Relaxed structures: P4/nmm LaOCl(001) on Fd-3m Ge(100)

1 cell of LaOCl(001) on 1 of Ge(100), with [010] along [011]; the film is strained by −2.4% and −2.4% in the plane and +2.9% along its normal. The learned potential PET-MAD placed the film on the substrate, for up to three pairs of terminations. DFT then relaxed up to 6 Å on each side of the interface, with the rest of the substrate held and the rest of the film rigid, and the same atoms of each slab alone.

The interface (6 Cl, 16 Ge, 2 H, 6 La and 6 O atoms), relaxed in r2SCAN+rVV10:
36
Lattice="4.0008 0 0 0 4.0008 0 0 0 57.6" pbc="T T F"
H 1.194 2.016 6.818
H 2.812 2.007 6.823
Ge 0.005 2.009 7.762
Ge 0.003 0.008 9.14
Ge 2.004 0.005 10.549
Ge 2.001 2.005 11.97
Ge 0 2 13.386
Ge 0 0 14.801
Ge 2 0 16.215
Ge 2 2 17.63
Ge 0 2 19.044
Ge 0 0 20.459
Ge 2 0 21.873
Ge 2 2 23.288
Ge 0.003 1.996 24.715
Ge 0.019 3.997 26.138
Ge 2.025 3.993 27.559
Ge 1.941 1.992 28.986
Cl 3.939 3.994 31.156
La 1.95 1.993 32.553
O 3.952 1.993 33.812
O 1.952 3.993 33.811
La 3.953 3.993 35.065
Cl 1.954 1.993 36.434
Cl 3.954 3.994 38.285
La 1.954 1.994 39.647
O 3.954 1.994 40.904
O 1.954 3.994 40.907
La 3.954 3.994 42.164
Cl 1.954 1.993 43.527
Cl 3.954 3.994 45.378
La 1.957 1.995 46.754
O 3.96 1.994 48.008
O 1.96 3.995 48.009
La 3.957 3.994 49.266
Cl 1.956 1.995 50.713

The strained slab of P4/nmm LaOCl(001) alone (6 Cl, 6 La and 6 O atoms), relaxed in r2SCAN+rVV10:
18
Lattice="4.0008 0 0 0 4.0008 0 0 0 33.6" pbc="T T F"
Cl 3.987 3.989 7.013
La 1.986 1.99 8.447
O 3.987 1.989 9.704
O 1.987 3.99 9.704
La 3.987 3.99 10.961
Cl 1.986 1.989 12.328
Cl 3.986 3.99 14.179
La 1.986 1.99 15.541
O 3.986 1.99 16.798
O 1.986 3.99 16.801
La 3.986 3.99 18.058
Cl 1.986 1.989 19.421
Cl 3.986 3.99 21.272
La 1.988 1.991 22.648
O 3.992 1.99 23.901
O 1.991 3.991 23.903
La 3.989 3.99 25.16
Cl 1.988 1.991 26.607
